Relaxed surfaces of CsLa4Ni9Ge10Zn (Cc)

Miller indices refer to the conventional cell with roughly a = 53.0 Å, b = 4.2 Å, c = 8.3 Å, beta = 94.5°. A slab's termination, or an adsorbate's site, needn't be the most stable one. Unless it was free, the lattice is the bulk crystal's, which may come from another functional.

A (100) slab (4 Cs, 40 Ge, 16 La, 36 Ni and 4 Zn atoms), relaxed in r2SCAN with the first 72 atoms held:
100
Lattice="8.382 0 0 0 8.4599 0 0 0 42.7843" pbc="T T F"
Ge 0.384 0.239 12.689
Ge 4.575 3.991 12.689
Ge 0.384 4.469 12.689
Ge 4.575 8.221 12.689
La 2.432 2.141 14.075
La 6.623 2.088 14.075
La 6.623 6.318 14.075
La 2.432 6.371 14.075
Ni 0.351 0.049 15.199
Ni 4.542 4.181 15.199
Ni 0.351 4.279 15.199
Ni 4.542 8.411 15.199
Ge 2.447 0.017 16.424
Ge 4.535 2.068 16.427
Ge 0.344 2.162 16.427
Ge 2.447 4.247 16.424
Ge 6.638 4.213 16.424
Ge 4.535 6.298 16.427
Ge 0.344 6.392 16.427
Ge 6.638 8.443 16.424
Ni 2.44 2.129 17.596
Ni 6.631 2.101 17.596
Ni 6.631 6.331 17.596
Ni 2.44 6.359 17.596
La 0.35 0.014 18.863
La 0.35 4.244 18.863
La 4.541 4.216 18.863
La 4.541 8.446 18.863
Ge 2.444 2.116 20.02
Ge 6.635 2.114 20.02
Ge 2.444 6.346 20.02
Ge 6.635 6.344 20.02
Zn 6.639 0.001 21.389
Ni 0.345 2.119 21.394
Ni 4.536 2.111 21.394
Zn 2.448 4.229 21.389
Zn 6.639 4.231 21.389
Ni 0.345 6.349 21.394
Ni 4.536 6.341 21.394
Zn 2.448 8.459 21.389
Ge 0.354 0.003 22.768
Ge 0.354 4.233 22.768
Ge 4.545 4.227 22.768
Ge 4.545 8.457 22.768
La 2.449 2.103 23.916
La 6.64 2.127 23.916
La 2.449 6.333 23.916
La 6.64 6.357 23.916
Ni 0.349 0.013 25.19
Ni 0.349 4.242 25.19
Ni 4.54 4.217 25.19
Ni 4.54 8.447 25.19
Ge 6.635 0.045 26.361
Ge 0.359 2.13 26.354
Ge 4.55 2.1 26.354
Ge 2.444 4.185 26.361
Ge 6.635 4.275 26.361
Ge 4.55 6.33 26.354
Ge 0.359 6.36 26.354
Ge 2.444 8.415 26.361
Ni 2.454 2.068 27.584
Ni 6.645 2.162 27.584
Ni 2.454 6.298 27.584
Ni 6.645 6.392 27.584
La 0.341 0.027 28.708
La 4.532 4.203 28.708
La 0.341 4.257 28.708
La 4.532 8.433 28.708
Ge 2.487 1.877 30.094
Ge 6.678 2.353 30.094
Ge 2.487 6.107 30.094
Ge 6.678 6.583 30.094
Cs 4.157 4.251 8.535
Cs 8.348 8.439 8.535
Ge 2.09 1.689 10.762
Ge 6.281 2.541 10.762
Ge 1.943 5.909 10.787
Ge 6.134 6.781 10.787
Ni 6.662 0.425 11.612
Ni 4.25 1.776 11.606
Ni 0.059 2.454 11.607
Ni 2.471 3.805 11.612
Ni 6.662 4.657 11.597
Ni 4.139 5.992 11.634
Ni 8.33 6.698 11.634
Ni 2.471 8.033 11.597
Ni 6.244 0.352 31.152
Ni 0.383 1.687 31.185
Ni 4.575 2.541 31.17
Ni 2.164 3.893 31.179
Ni 6.355 4.567 31.179
Ni 0.384 5.919 31.17
Ni 4.574 6.773 31.185
Ni 2.053 8.108 31.152
Ge 4.047 0.436 31.997
Ge 0.005 3.803 32.022
Ge 4.196 4.656 32.022
Ge 8.238 8.024 31.997
Cs 6.263 2.093 34.25
Cs 2.072 6.367 34.25

A (110) slab (6 Cs, 60 Ge, 24 La, 54 Ni and 6 Zn atoms), relaxed in r2SCAN with the first 54 atoms held:
150
Lattice="8.382 0 0 -2.085 26.4888 0 0 0 29.45" pbc="T T F"
Ge 6.218 2.104 12.406
Ni 0.01 2.94 12.548
Ni 2.115 22.537 12.684
Ge -0.059 23.372 12.827
La 2.432 5.362 13.06
La 6.623 5.358 13.113
Ge 2.027 2.037 13.24
Ni 4.201 2.885 13.233
Ge 0.344 7.708 13.228
Ge 4.535 7.701 13.321
Ni 2.44 8.87 13.354
Ni 6.631 8.868 13.382
Ge 2.444 11.285 13.561
Ge 6.635 11.285 13.562
Ni 0.345 12.656 13.667
Ni 4.536 12.655 13.675
La 2.449 15.168 13.884
La 6.64 15.17 13.861
Ni 4.576 22.442 14.037
Ge 0.359 17.601 14.052
Ge 4.55 17.599 14.083
Ni 6.645 18.829 14.119
Ge 6.678 21.346 14.129
Ni 2.454 18.822 14.212
Ni 6.664 2.761 14.582
Ge 2.487 21.308 14.603
Cs 2.128 25.817 14.683
Ge 0.384 3.829 14.846
Cs 6.319 25.81 14.767
Ni 0.385 22.375 14.868
Ni 0.351 6.315 15.236
Ge 4.575 3.791 15.323
Ni 4.542 6.307 15.334
Ni 2.473 2.694 15.413
Ge 2.447 7.534 15.366
Ge 6.638 7.531 15.4
La 0.35 9.965 15.564
La 4.541 9.963 15.591
Zn 2.448 12.482 15.78
Zn 6.639 12.482 15.778
Ge 0.354 13.856 15.886
Ge 4.545 13.856 15.892
Ni 0.349 16.271 16.07
Ni 4.54 16.269 16.095
Ge 6.635 17.442 16.131
Ge 2.444 17.435 16.221
Ni 6.306 22.254 16.219
Ge 4.132 23.101 16.21
La 0.341 19.78 16.337
La 4.532 19.775 16.39
Ge 6.218 1.766 16.623
Ni 0.01 2.602 16.765
Ni 2.115 22.199 16.901
Ge -0.059 23.035 17.044
Ge 6.53 2.629 8.287
Ge 2.393 2.643 8.642
Ni 0.254 3.233 8.891
La 2.457 5.813 8.853
La 6.581 5.823 8.865
Ge 0.338 8.187 8.931
Ge 4.521 8.149 8.997
Ni 4.506 3.182 9.09
Ni 6.618 9.35 9.263
Ni 2.437 9.357 9.251
Ge 2.434 11.845 9.262
Ge 6.634 11.843 9.26
Ge 4.506 18.017 9.59
La 2.423 15.503 9.726
La 6.647 15.475 9.707
Ge 0.349 17.923 9.742
Ni 4.529 20.517 9.738
Ni 4.534 12.84 9.823
Ni 0.343 12.856 9.822
Ni 6.602 19.021 9.944
Ge -1.642 21.347 9.981
Ni 2.457 19.131 10.078
Cs 2.215 26.085 10.079
Cs -1.932 26.161 10.243
Ge 2.43 21.599 10.306
Ni 6.703 3.255 10.497
Ge 0.363 4.438 10.815
Ni 0.269 22.395 10.759
Ni 2.358 3.091 11.042
Ni 0.351 6.783 10.994
Ge 4.524 4.189 11.107
Ni 4.529 6.676 11.076
Ge 2.46 7.921 11.128
Ge 6.614 7.908 11.148
La 0.342 10.347 11.317
La 4.539 10.343 11.345
Zn 2.46 12.838 11.609
Zn 6.617 12.837 11.607
Ge 4.538 14.259 11.741
Ge 0.35 14.209 11.764
Ni 4.529 16.648 11.787
Ge 4.142 23.243 11.822
Ni 0.345 16.565 11.853
Ge 6.657 17.729 11.905
Ge 2.41 17.731 11.974
Ni 6.328 22.51 12
La 0.36 20.072 12.171
La 4.497 20.05 12.284
La 2.395 5.081 17.154
La 6.648 5.048 17.268
Ni 4.224 2.627 17.459
Ge 0.307 7.405 17.472
Ge 4.565 7.406 17.537
Ge 2.038 1.893 17.637
Ni 2.433 8.483 17.638
Ni 6.629 8.581 17.588
Ni 0.364 12.255 17.682
Ni 4.517 12.253 17.683
Ge 2.436 10.906 17.844
Ge 6.634 10.971 17.851
La 2.442 14.79 18.102
La 6.638 14.756 18.082
Ge 0.327 17.218 18.282
Ge 4.565 17.204 18.3
Ni 6.63 18.454 18.379
Ge 6.623 20.944 18.352
Ni 4.454 22.039 18.409
Ni 2.45 18.341 18.456
Ge 2.462 20.689 18.634
Ni 6.559 2.71 18.695
Ni 0.426 21.877 18.95
Ge 0.33 3.514 19.142
Cs 2.268 25.467 19.21
Ni 0.374 5.963 19.351
Cs -1.966 25.539 19.378
Ge 4.674 3.767 19.485
Ni 4.513 6.08 19.486
Ni 2.451 4.554 19.682
Ge 6.644 7.148 19.691
La 0.327 9.567 19.735
La 4.546 9.594 19.751
Ge 2.416 7.052 19.861
Ge 0.348 13.346 19.932
Ge 4.539 13.339 19.931
Zn 2.437 12.101 20.116
Zn 6.638 12.107 20.195
Ni 0.34 15.801 20.161
Ni 4.531 15.791 20.171
Ni 6.626 21.955 20.368
Ge 2.437 16.941 20.525
Ge 6.622 16.966 20.451
Ni 2.372 21.914 20.544
La 0.3 19.303 20.578
La 4.557 19.309 20.587
Ge 4.511 22.488 20.809
Ge 0.271 22.505 21.163

A (91-2) slab (8 Cs, 80 Ge, 32 La, 72 Ni and 8 Zn atoms), relaxed in r2SCAN with the first 76 atoms held:
200
Lattice="11.9091 0 0 -3.0802 28.9685 0 0 0 27.9586" pbc="T T F"
Ge 6.339 6.593 11.835
Ge 0.045 6.732 12.142
La 3.15 13.501 12.131
La 9.085 13.509 12.149
Ge 3.171 4.665 12.215
Ni 0.144 20.492 12.244
Ge 8.456 27.938 12.164
Ni 6.081 20.499 12.26
Zn -1.336 16.42 12.46
Ni 1.638 16.421 12.451
Zn 4.617 16.421 12.461
Ni 7.587 16.423 12.456
Ni 6.125 12.344 12.65
Ni 0.15 12.352 12.668
Ge 8.531 4.907 12.751
La 3.108 19.339 12.786
La 9.079 19.332 12.771
Ge 6.261 26.134 12.823
Ge -1.349 22.168 13.126
Ge 4.583 22.177 13.145
Ge 7.596 22.163 13.097
Ge -0.031 26.271 13.127
Ge 0.141 18.288 13.249
Ge 1.578 22.189 13.155
Ni 4.648 6.091 13.323
Ge 6.091 18.29 13.253
Ni 4.571 27.583 13.431
Ni 1.982 6.163 13.521
La 3.06 24.933 13.529
La 9.053 24.917 13.495
Cs -0.01 2.444 13.578
Cs 5.885 2.468 13.632
Ni 3.176 10.151 13.617
Ni 1.905 27.681 13.614
Ni 9.061 10.179 13.68
Ni 10.114 6.29 13.763
Ni -1.87 27.782 13.87
Ni 0.081 23.919 14.016
Ni 6.102 23.892 13.956
Ni 7.344 6.404 14.056
La 0.136 9.144 14.119
La 6.128 9.129 14.085
Ni 7.267 27.923 14.149
Ge 0.09 28.921 14.341
Ge 3.113 15.783 14.377
Ge 9.066 15.783 14.378
Ge 3.334 7.818 14.549
Ge 1.667 11.881 14.466
Ge 4.629 11.889 14.491
Ge 7.556 11.908 14.526
Ge 10.56 11.899 14.513
La 0.146 14.725 14.845
Ge 8.531 0.194 14.878
Ge 0.166 5.889 14.928
Ge 8.949 7.956 14.855
La 6.08 14.733 14.863
Ni 3.076 21.724 14.973
Ni 9.049 21.716 14.957
Ni -1.367 17.646 15.164
Zn 1.612 17.645 15.175
Ni 4.582 17.648 15.169
Zn 7.568 17.645 15.173
Ni 3.12 13.569 15.364
Ni 9.055 13.577 15.381
Ge 5.526 6.131 15.465
La 0.103 20.564 15.5
La 6.074 20.557 15.485
Ge 3.256 27.358 15.536
Ge 4.591 23.387 15.811
Ge 7.555 23.392 15.839
Ge 8.873 27.496 15.841
Ge -1.427 23.413 15.868
Ge 1.579 23.401 15.859
Ni 1.643 7.316 16.036
Ge 3.086 19.515 15.966
Ge 9.045 19.513 15.962
La 0.256 6.705 8.639
Ni 9.16 7.71 8.611
Ni 4.204 3.876 8.681
La 6.145 6.638 8.682
Ni 1.601 4.099 8.763
Ni 3.177 7.873 8.768
Ge 7.581 9.465 9.01
Ge 3.261 13.343 9.014
Ge 9.195 13.373 9.035
Ge 1.52 9.53 9.103
Ge 4.816 9.509 9.072
Ge 10.7 9.482 9.07
Ge 9.322 5.45 9.157
Ge 3.095 5.631 9.444
La 0.172 12.344 9.392
La 6.17 12.342 9.355
Ge -0.75 26.333 9.458
Ge 6.22 3.436 9.571
Zn 1.747 15.154 9.748
Ge 11.491 3.814 9.817
Ni 3.165 11.139 9.849
Ni 9.108 11.147 9.845
Zn 7.672 15.185 9.758
Ni 3.137 19.271 9.949
Cs 8.979 0.889 9.989
Ni 9.063 19.329 9.951
Ni 4.46 15.136 10.052
Ni -1.523 15.166 10.07
La 0.144 18.105 10.106
La 6.07 18.148 10.111
Ge 9.211 24.803 10.204
Cs 2.962 1.047 10.34
Ge -1.251 20.962 10.356
Ge 1.601 20.957 10.375
Ge 4.621 21.016 10.392
Ge 7.501 20.998 10.41
Ge 3.05 25.128 10.412
Ge 3.086 17.049 10.539
Ge 9.022 17.089 10.53
Ni 7.657 4.858 10.619
La 6.033 23.77 10.715
La 0.2 23.683 10.768
Ni 5.02 4.948 10.871
Ni 7.595 26.295 10.855
Ni 6.196 8.875 10.983
Ni 4.927 26.411 11.004
Ni 1.184 5.085 11.065
Ni 0.142 8.921 11.062
Ni 1.043 26.407 11.069
Ni 9.122 22.619 11.201
Ni 3.088 22.713 11.239
Ni 10.373 5.148 11.337
La 3.139 7.922 11.438
La 9.134 7.891 11.396
Ni -1.635 26.696 11.51
Ge 3.048 27.624 11.57
Ge 4.67 10.649 11.682
Ge 1.667 10.669 11.739
Ge 7.639 10.655 11.715
Ge 10.546 10.685 11.748
Ge 0.182 14.584 11.654
Ge 6.14 14.578 11.666
Cs 8.914 3.583 16.237
Ni 10.908 7.371 16.21
La 0.07 26.148 16.208
La 6.059 26.159 16.23
Ni 1.546 28.842 16.247
Ni -1.078 28.866 16.314
Cs 2.848 3.723 16.407
Ni 7.074 7.52 16.405
Ni 0.19 11.353 16.385
Ni 6.055 11.453 16.446
Ni 3.132 25.146 16.535
Ni 8.979 25.174 16.608
Ni 6.978 28.952 16.606
Ge 0.136 1.183 16.844
Ni 4.317 7.698 16.767
La 3.104 10.359 16.809
Ni 7.381 0.099 16.867
La 9.105 10.299 16.96
Ge 0.063 17.016 17.094
Ge 6.038 16.985 17.106
Ge -1.362 13.065 17.202
Ge 7.64 13.083 17.235
Ge 1.676 13.069 17.258
Ge 4.496 13.127 17.26
Ge 5.695 1.646 17.36
Ge 0.332 8.995 17.367
Ge 9.016 6.869 17.538
Ge 5.975 9.272 17.457
La 9.06 15.921 17.518
La 3.07 15.961 17.515
Ni 7.389 18.916 17.577
Ni 1.38 18.96 17.572
Ni 0.145 14.784 17.662
Ni 6.086 14.752 17.694
Ni 6.067 22.913 17.725
Zn 4.677 18.89 17.829
Ni 0.071 22.977 17.769
Zn -1.315 18.911 17.864
Ge 2.436 7.532 18.162
La 3.116 21.717 18.222
La 9.029 21.734 18.25
Ge 0.129 28.44 18.325
Ni 10.315 8.421 18.516
Ge 1.776 24.546 18.465
Ge 4.462 24.549 18.538
Ni 7.858 8.517 18.599
Ge 6.164 20.705 18.595
Ge 0.184 20.761 18.604
Ge -1.609 24.585 18.553
Ge 7.617 24.561 18.602
Ni 1.456 0.906 18.697
Ge 5.892 28.588 18.696
Ni 10.964 1.073 18.847
Ni 0.101 26.137 18.888
La 3.03 27.393 18.938
Ni 6.022 26.272 18.983
La 8.961 27.444 19.02
Ni 4.564 1.058 19.202
Ni 7.011 1.119 19.159
Cs 6.008 5.284 19.348
Cs -0.223 5.035 19.45
Ge 9.045 1.946 19.666

A (20-1) slab (4 Cs, 40 Ge, 16 La, 36 Ni and 4 Zn atoms), relaxed in r2SCAN with the first 53 atoms held:
100
Lattice="4.23 0 0 2.115 27.1447 0 0 0 33.5218" pbc="T T F"
La 4.218 10.307 12.507
Ni 2.164 19.273 12.488
Ni 0.417 2.749 12.891
Ni 4.573 22.834 12.986
Zn 2.114 12.765 13.092
Ge 2.354 21.707 13.102
La 2.088 5.163 13.421
Ge 4.231 14.099 13.406
Cs 2.073 26.167 13.794
Ge 4.215 7.448 13.984
Ni 4.244 16.457 13.964
Ni 2.102 8.583 14.245
Ge 2.132 17.595 14.243
Ni 2.457 2.361 14.577
Ge 2.112 10.938 14.812
La 4.256 19.884 14.773
Ni 4.226 12.276 15.122
Ge 3.812 23.188 15.144
Ge 4.468 3.317 15.187
Ni 5.928 22.278 15.386
Ni 4.277 5.766 15.737
La 2.101 14.737 15.713
Ge 2.16 6.957 16.011
Ge 1.697 1.072 16.343
Ge 4.183 17.108 16.273
La 4.242 9.335 16.584
Ni 2.066 18.301 16.565
Ni 3.813 1.777 16.968
Ni 3.886 21.861 17.063
Zn 2.116 11.793 17.169
Ge 1.876 20.735 17.178
La 2.142 4.19 17.498
Ge 4.229 13.126 17.482
Cs 2.157 25.195 17.871
Ni 4.216 15.485 18.041
Ge 4.245 6.476 18.061
Ni 2.127 7.611 18.322
Ge 2.098 16.623 18.32
Ni 1.773 1.389 18.653
La 4.203 18.912 18.85
Ge 2.118 9.966 18.888
Ni 4.234 11.304 19.198
Ge 4.648 22.215 19.221
Ge 3.992 2.345 19.263
Ni 2.532 21.306 19.463
Ni 4.183 4.794 19.814
La 2.129 13.765 19.79
Ge 2.07 5.985 20.088
Ge 4.277 16.136 20.35
Ge 2.533 0.1 20.42
Ni 2.164 17.329 20.641
La 4.218 8.363 20.66
Ni 0.417 0.805 21.045
Ge 1.892 3.244 8.254
Ni 4.005 3.653 8.963
La 2.099 6.219 9.332
Zn 2.144 13.808 9.324
Ge 4.259 15.121 9.498
Cs 0.176 0.023 9.565
Ge 4.223 8.508 9.798
Ni 4.262 17.453 9.99
Ge 2.151 18.596 10.053
Ni 2.111 9.523 10.241
Ni 1.856 3.417 10.56
Ge 2.105 11.848 10.745
La 4.288 20.866 10.689
Ge 4.55 24.072 11.011
Ge 4.058 4.393 11.145
Ni 4.233 13.265 11.062
Ni 2.431 23.316 11.453
Ni 4.182 6.783 11.626
La 2.143 15.792 11.677
Ge 2.071 7.93 11.924
Ge 4.281 18.142 12.197
Ge 2.543 2.037 12.265
Ni 4.569 20.888 21.133
Zn 2.115 10.802 21.247
Ge 2.35 19.749 21.247
Ge 4.228 12.199 21.507
La 2.148 3.245 21.614
Ge 4.235 5.533 22.133
Ni 4.24 14.489 22.15
Ge 2.124 15.575 22.419
Cs 2.078 24.314 22.355
Ni 2.116 6.69 22.451
Ni 2.421 0.738 22.632
Ni 4.255 10.251 22.883
La 4.215 17.864 22.937
Ge 2.145 9.118 23.176
Ge 0.263 1.494 23.313
Ge 3.902 21.204 23.337
Ni 1.794 20.273 23.53
Ni 4.368 3.917 23.841
La 2.082 12.721 23.81
Ge 2.234 5.021 24.303
Ge 4.144 15.007 24.55
La 4.289 7.335 24.56
Ni 2.005 16.222 24.663
Ni 3.996 19.594 24.978
Ge 1.918 18.609 25.216

A (912) slab (8 Cs, 80 Ge, 32 La, 72 Ni and 8 Zn atoms), relaxed in r2SCAN with the first 91 atoms held:
200
Lattice="11.9091 0 0 0.1452 30.3076 0 0 0 26.6997" pbc="T T F"
Ge 3.146 8.193 11.431
Ge 9.096 8.191 11.435
Ni 2.015 17.845 11.436
Ni 3.12 2.233 11.474
Ni 9.055 2.223 11.491
Ge 9.379 26.869 11.545
La 6.158 14.843 11.732
Ni 10.15 17.699 11.668
La 0.166 14.825 11.764
Cs 11.934 21.545 11.827
Ge 3.085 26.704 11.838
Ge 7.588 12.04 11.925
Ge 10.593 12.041 11.91
Ge 1.697 12.071 11.87
Ge 4.66 12.051 11.891
Ni 7.377 17.557 11.947
Cs 5.92 21.516 11.879
Ni 1.638 6.269 12.048
La 0.175 9.197 11.99
La 6.113 9.189 12.004
Ni 7.688 25.373 12.022
La 0.146 3.336 12.099
La 6.08 3.326 12.116
Zn 4.617 6.261 12.054
Ni 7.587 6.266 12.053
Zn 10.573 6.262 12.052
Ge 1.624 0.48 12.198
Ge 4.551 0.464 12.234
Ge 7.555 0.468 12.219
Ge 10.572 0.496 12.177
Ni 5.022 25.256 12.196
Ge 3.366 16.106 12.313
La 0.263 28.019 12.327
Ni 1.245 25.136 12.443
La 6.18 28.001 12.359
Ni 3.149 10.308 12.612
Ni 9.086 10.3 12.627
Ge 8.983 15.941 12.605
Ge 3.113 4.339 12.674
Ge 9.066 4.338 12.675
Ni 10.384 24.968 12.708
Ge 3.206 23.959 12.809
Ge 0.201 17.993 12.865
Ni 3.197 28.967 12.933
Ni 9.221 29.001 12.873
Ge 8.566 23.67 13.322
Ge 5.561 17.705 13.377
Ni 0.203 12.403 13.772
Ni 6.091 12.37 13.829
Ni 1.676 16.474 13.842
Ge 0.141 6.732 14.025
Ge 6.091 6.73 14.029
Ni 10.919 16.384 14.029
Ni 0.115 0.772 14.068
Ni 6.05 0.762 14.085
Ge 6.374 25.407 14.139
La 3.153 13.382 14.325
Ni 7.145 16.237 14.262
La 9.07 13.363 14.358
Cs 8.929 20.084 14.421
Ge 11.989 25.242 14.432
Ge 1.656 10.59 14.484
Ge 4.583 10.579 14.519
Ge 7.588 10.579 14.503
Ge 10.601 10.61 14.464
Ni 4.372 16.096 14.541
Cs 2.915 20.055 14.472
Zn 1.612 4.799 14.648
Ni 4.582 4.805 14.646
Zn 7.568 4.8 14.646
Ni 10.542 4.808 14.642
La 3.108 7.727 14.598
La 9.079 7.735 14.584
Ni 4.683 23.911 14.615
La 3.076 1.865 14.71
La 9.05 1.874 14.693
Ni 2.017 23.794 14.79
Ge 1.691 29.31 14.828
Ge 4.695 29.314 14.813
Ge 7.712 29.342 14.77
Ge 10.674 29.326 14.792
Ge 0.361 14.644 14.907
La 9.167 26.557 14.92
Ni 10.149 23.674 15.037
La 3.175 26.539 14.953
Ni 0.144 8.847 15.205
Ni 6.081 8.838 15.221
Ge 5.978 14.48 15.199
Ge 0.108 2.877 15.268
Ge 6.061 2.877 15.269
Ni 7.379 23.506 15.301
Ge 11.613 20.51 8.243
Cs 9.024 23.13 8.717
Ge 0.072 9.62 8.908
Ge 6.03 9.677 8.925
Ni 7.694 18.84 8.92
Ni 6.156 14.966 9.007
Cs 2.788 23.474 8.954
Ni 0.18 15.225 9.143
La 9.189 16.32 9.12
La 3.099 16.393 9.137
Ni 5.13 19.004 9.08
Ge 0.294 28.445 9.147
Ni 0.153 3.557 9.308
Ni 6.067 3.591 9.307
Ge 7.863 13.434 9.336
Ge 10.496 13.436 9.319
Ge 1.768 13.462 9.29
Ge 4.427 13.463 9.297
Ge 6.213 28.414 9.264
La 3.113 10.588 9.36
La 9.107 10.582 9.384
Ni 10.381 19.027 9.396
Ni 1.152 19.251 9.356
Ge 1.788 1.922 9.525
Ge 4.474 1.905 9.524
La 3.154 4.825 9.546
Zn 1.552 7.738 9.513
Zn 7.499 7.762 9.517
Ge 7.671 1.943 9.574
Ge 10.437 1.925 9.57
La 9.091 4.815 9.553
Ni 10.652 26.856 9.607
Ge 6.285 17.191 9.664
La 9.199 29.456 9.667
Ni 10.772 7.735 9.78
Ni 4.851 7.774 9.782
La 3.23 29.363 9.764
Ni 6.118 11.831 9.925
Ni 7.672 26.743 9.87
Ni 0.185 11.744 9.973
Ge 11.967 17.422 10.037
Ge 0.2 5.756 10.06
Ge 6.155 5.772 10.076
Ni 4.852 26.739 10.121
Ni 0.156 0.263 10.226
Ge 3.224 19.5 10.244
Ni 1.348 26.632 10.21
Ni 6.053 0.243 10.266
Ge 6.261 24.954 10.268
Ge 11.598 25.088 10.711
Ge 8.651 19.275 10.889
Ni 3.169 13.89 11.312
Ni 4.665 17.885 11.25
Ni 9.106 13.841 11.371
Ge 0.195 22.458 15.245
Ni 6.228 27.522 15.342
Ni 0.193 27.478 15.405
Ge 9.145 16.541 15.486
Ge 5.584 22.098 15.751
Ge 2.567 16.354 15.994
Ni 9.088 10.958 16.44
Ni 10.508 14.847 16.418
Ni 3.111 10.809 16.475
Ge 3.153 5.313 16.641
Ge 9.113 5.291 16.62
Ni 7.941 14.922 16.575
Ge 3.288 24.052 16.745
Ni 3.182 29.596 16.75
Ni 9.188 29.628 16.721
Ni 4.047 14.751 16.795
Ni 1.8 3.33 16.92
Ni 7.762 3.325 16.904
Ni 1.481 14.552 16.94
La 0.092 11.997 16.969
La 6.119 11.961 17.012
La 0.139 6.27 17.144
La 6.121 6.271 17.145
Ge 1.491 9.155 17.135
Ge 7.515 9.201 17.14
Ge 10.646 9.183 17.127
Ni 1.605 22.51 17.072
Ge 8.997 23.935 17.105
Zn 4.471 3.319 17.195
Zn 10.451 3.315 17.199
Ge 4.743 9.143 17.158
Ni 10.96 22.466 17.22
La 0.073 0.469 17.344
La 6.046 0.479 17.315
Ge 4.857 27.948 17.336
Ni 3.107 7.511 17.397
Ni 9.072 7.479 17.37
Ge 9.163 13.185 17.449
Ge 1.536 27.904 17.408
Ge 10.761 27.918 17.433
Ge 7.562 27.95 17.37
Ge 3.003 12.877 17.54
Ni 6.905 22.435 17.588
La 0.166 25.002 17.61
La 6.167 25.105 17.558
Ni 9.142 26.211 17.634
Ni 3.207 26.265 17.599
Ge 6.024 15.243 17.693
Cs 11.743 18.459 17.659
Cs 5.913 18.833 17.727
Ni 4.407 22.33 17.709
Ge 2.976 1.425 17.787
Ge 8.946 1.439 17.777
Ge 8.978 21.611 17.991
Ge 2.666 21.048 18.338

A (001) slab (4 Cs, 40 Ge, 16 La, 36 Ni and 4 Zn atoms), relaxed in r2SCAN with the first 48 atoms held:
100
Lattice="4.23 0 0 2.115 26.4865 0 0 0 33.0617" pbc="T T F"
Ni 2.532 23.938 12.878
La 4.203 21.471 13.032
Ge 2.098 19.13 13.232
Ni 4.216 17.962 13.317
Ge 4.229 15.546 13.512
Zn 2.116 14.18 13.624
La 4.242 11.662 13.824
Ge 2.16 9.224 14.011
Ni 2.457 4.409 14.061
Ni 4.277 8.006 14.117
Cs 4.188 0.991 14.344
Ge 4.468 5.506 14.347
Ni 4.573 24.057 14.602
Ge 2.354 23.021 15.058
Ni 2.164 20.517 15.223
Ge 4.277 19.291 15.313
La 2.129 16.863 15.511
Ni 4.234 14.34 15.705
Ge 2.118 12.971 15.822
Ni 2.127 10.557 16.008
Ge 1.697 3.726 16.139
Ge 4.245 9.396 16.109
La 2.142 7.048 16.277
Ni 3.813 4.589 16.516
Ge 3.812 25.059 16.546
Ni 5.928 24.268 17.056
La 4.256 21.801 17.21
Ge 2.132 19.46 17.41
Ni 4.244 18.292 17.495
Ge 4.231 15.876 17.69
Zn 2.114 14.51 17.802
La 4.218 11.992 18.002
Ni 1.773 4.739 18.239
Ge 2.07 9.553 18.189
Ni 4.183 8.336 18.295
Cs 4.272 1.321 18.522
Ge 3.992 5.836 18.525
Ni 3.886 24.387 18.779
Ge 1.876 23.351 19.236
Ni 2.066 20.847 19.401
Ge 4.183 19.621 19.491
La 2.101 17.193 19.688
Ni 4.226 14.67 19.883
Ge 2.112 13.301 20
Ni 2.102 10.887 20.186
Ge 2.533 4.056 20.316
Ge 4.215 9.726 20.287
La 2.088 7.378 20.455
Ge 4.001 24.098 8.208
La 4.208 20.985 8.828
Ni 1.885 23.589 8.843
Ge 2.104 18.642 8.945
Zn 2.116 13.844 9.268
Ni 4.222 17.504 9.256
Ge 4.227 15.062 9.496
Ge 2.173 8.967 9.687
La 4.257 11.352 9.658
Cs 0.075 0.671 9.89
Ni 4.293 7.837 9.951
Ge 4.276 5.436 10.057
Ni 2.161 4.552 10.373
Ni 3.971 23.601 10.466
Ge 1.942 22.546 10.894
Ni 2.06 20.104 10.995
Ge 4.18 18.915 11.124
La 2.099 16.481 11.331
Ge 2.133 12.651 11.579
Ni 4.244 13.958 11.722
Ni 2.15 10.247 11.809
Ge 4.271 9.122 11.904
Ge 2.23 3.188 12.15
La 2.179 6.747 12.079
Ni 4.345 4.259 12.18
Ge 4.659 24.722 12.355
Ni 0.408 4.918 20.678
Ge 4.556 25.408 20.763
Ni 2.437 24.579 21.24
La 4.246 22.08 21.434
Ge 2.109 19.725 21.643
Ni 4.223 18.603 21.714
Ge 4.241 16.227 21.78
Zn 2.127 14.838 21.932
La 4.248 12.346 22.23
Ge 2.149 9.913 22.406
Ni 2.285 5.081 22.508
Ge 4.337 6.341 22.521
Ni 4.266 8.718 22.509
Ni 4.467 24.394 22.825
Cs 0.24 1.503 23.092
Ge 2.316 23.535 23.371
Ni 2.243 21.055 23.561
Ni 4.257 14.85 23.727
Ge 4.333 19.846 23.824
La 2.16 17.409 23.854
Ni 4.405 5.007 24.303
Ni 2.16 11.319 24.296
Ge 2.141 13.839 24.269
La 2.191 7.739 24.597
Ge 4.282 10.126 24.573
Ge 2.294 4.482 24.808
